Relaxed structures: Pm-3m Ti3InN(100) on Pm-3m Ti3AlC(100)

1 cell of Ti3InN(100) on 1 of Ti3AlC(100), with [001] along [010]; the film is strained by −0.4% and −0.4% in the plane and +0.7% along its normal. The learned potential PET-MAD placed the film on the substrate, for up to three pairs of terminations. DFT then relaxed up to 6 Å on each side of the interface, with the rest of the substrate held and the rest of the film rigid, and the same atoms of each slab alone.

The interface (3 Al, 3 C, 3 In, 3 N and 18 Ti atoms), relaxed in r2SCAN+rVV10:
30
Lattice="4.163 0 0 0 4.163 0 0 0 38.4" pbc="T T F"
Ti 2.081 2.083 7.667
Al 0.003 0.002 7.75
Ti 0 2.081 9.69
C 2.082 2.081 9.681
Ti 2.085 4.162 9.692
Al 0.001 0.003 11.764
Ti 2.084 2.082 11.757
Ti 2.084 0.001 13.834
Ti 0.002 2.083 13.819
C 2.083 2.083 13.842
Al 0.002 0.001 15.916
Ti 2.084 2.083 15.923
Ti 2.084 0.001 18.031
C 2.084 2.083 17.974
Ti 0.002 2.083 18.152
Ti 2.084 2.082 20.08
Ti 0.002 0.001 20.171
N 0.002 2.082 20.282
In 2.084 0.001 22.317
Ti 0.003 2.082 22.347
Ti 0.002 0 24.441
N 0.002 2.082 24.439
Ti 2.083 2.082 24.447
In 2.082 0 26.541
Ti 0.003 2.08 26.533
N 4.16 2.079 28.578
Ti 2.078 2.077 28.699
Ti 0.002 4.161 28.695
Ti 4.162 2.078 30.638
In 2.08 4.157 30.832

The slab of Pm-3m Ti3AlC(100) alone (3 Al, 3 C and 9 Ti atoms), relaxed in r2SCAN+rVV10:
15
Lattice="4.163 0 0 0 4.163 0 0 0 24" pbc="T T F"
Ti 2.081 2.083 6.784
Al 0.003 0.002 6.866
Ti 0 2.081 8.806
C 2.082 2.081 8.797
Ti 2.085 4.162 8.808
Al 0.001 0.003 10.88
Ti 2.084 2.082 10.873
Ti 2.083 0.002 12.964
Ti 0.002 2.083 12.964
C 2.083 2.083 12.965
Ti 2.083 2.083 15.046
Al 0.001 0.002 15.061
Ti 2.083 0.002 16.989
Ti 0.001 2.083 16.989
C 2.083 2.083 17.279

The strained slab of Pm-3m Ti3InN(100) alone (3 In, 3 N and 9 Ti atoms), relaxed in r2SCAN+rVV10:
15
Lattice="4.163 0 0 0 4.163 0 0 0 24" pbc="T T F"
N 0.003 2.08 6.646
Ti 2.086 2.08 6.913
Ti 0.004 4.162 6.912
Ti 0.004 2.08 8.882
In 2.085 4.162 8.886
N 0.005 2.081 10.959
Ti 2.087 2.081 10.985
Ti 0.004 4.162 10.985
In 2.085 0 13.068
Ti 0.005 2.08 13.059
N 4.162 2.079 15.104
Ti 2.08 2.077 15.225
Ti 0.005 4.16 15.222
Ti 0.002 2.078 17.165
In 2.083 4.156 17.358

The interface (3 Al, 3 C, 3 In, 3 N and 18 Ti atoms), relaxed in r2SCAN+rVV10:
30
Lattice="4.163 0 0 0 4.163 0 0 0 38.4" pbc="T T F"
C 2.081 2.08 7.693
Ti 4.162 2.081 7.981
Ti 2.08 4.161 7.98
Al 4.162 0.001 9.88
Ti 2.08 2.081 9.91
C 2.078 2.08 11.965
Ti 4.159 2.078 11.976
Ti 2.083 4.162 11.977
Al 4.161 4.161 14.049
Ti 2.08 2.079 14.057
C 2.079 2.079 16.14
Ti 4.161 2.08 16.144
Ti 2.079 4.161 16.144
Ti 2.079 2.08 18.217
Al 4.16 4.161 18.163
Ti 4.16 2.08 20.117
Ti 2.079 4.162 20.116
N 2.079 2.08 20.298
Ti 2.078 2.081 22.317
In 4.16 4.162 22.27
N 2.077 2.08 24.407
Ti 4.159 2.08 24.357
Ti 2.078 4.162 24.358
Ti 2.078 2.079 26.473
In 4.157 4.162 26.481
N 2.072 2.078 28.518
Ti 4.153 2.076 28.638
Ti 2.077 4.16 28.635
Ti 2.074 2.077 30.578
In 4.156 4.156 30.772

The slab of Pm-3m Ti3AlC(100) alone (3 Al, 3 C and 9 Ti atoms), relaxed in r2SCAN+rVV10:
15
Lattice="4.163 0 0 0 4.163 0 0 0 24" pbc="T T F"
C 2.081 2.08 6.783
Ti 4.162 2.081 7.071
Ti 2.08 4.161 7.07
Al 4.162 0.001 8.97
Ti 2.08 2.081 9
C 2.078 2.08 11.055
Ti 4.159 2.078 11.066
Ti 2.083 4.162 11.067
Al 4.162 4.161 13.137
Ti 2.081 2.079 13.153
C 2.08 2.079 15.228
Ti 4.161 2.08 15.233
Ti 2.081 4.161 15.233
Al 4.162 4.161 17.175
Ti 2.081 2.08 17.276

The interface (3 Al, 3 C, 3 In, 3 N and 18 Ti atoms), relaxed in r2SCAN+rVV10:
30
Lattice="4.163 0 0 0 4.163 0 0 0 36" pbc="T T F"
Ti 2.081 2.083 6.502
Al 0.003 0.002 6.585
Ti 0 2.081 8.525
C 2.082 2.081 8.516
Ti 2.085 4.162 8.527
Al 0.001 0.003 10.599
Ti 2.084 2.082 10.592
Ti 2.083 0.002 12.67
Ti 0.001 2.083 12.67
C 2.083 2.083 12.68
Al 0.001 0.002 14.742
Ti 2.083 2.084 14.759
Ti 2.082 0.002 16.751
Ti 0 2.084 16.751
C 2.081 2.084 16.874
In 0 0.003 18.901
Ti 2.081 2.084 18.96
Ti 2.081 0.003 21.039
Ti 4.162 2.084 21.039
N 2.08 2.085 21.056
In 4.162 0.003 23.14
Ti 2.08 2.085 23.145
Ti 2.082 0.006 25.249
N 2.078 2.087 25.222
Ti 4.158 2.084 25.249
In 0 0.007 27.322
Ti 2.08 2.088 27.339
Ti 2.08 0.003 29.322
Ti 4.161 2.086 29.324
N 2.083 2.084 29.576

The strained slab of Pm-3m Ti3InN(100) alone (3 In, 3 N and 9 Ti atoms), relaxed in r2SCAN+rVV10:
15
Lattice="4.163 0 0 0 4.163 0 0 0 24" pbc="T T F"
In 4.156 0.003 6.645
Ti 2.075 2.084 6.792
Ti 2.075 0.003 8.834
N 2.073 2.085 8.834
Ti 4.154 2.084 8.834
In 4.156 0.003 10.931
Ti 2.075 2.085 10.924
Ti 2.077 0.005 13.032
N 2.073 2.087 13.006
Ti 4.153 2.084 13.032
In 4.157 0.006 15.106
Ti 2.075 2.088 15.123
Ti 2.075 0.002 17.106
Ti 4.156 2.086 17.107
N 2.078 2.084 17.36
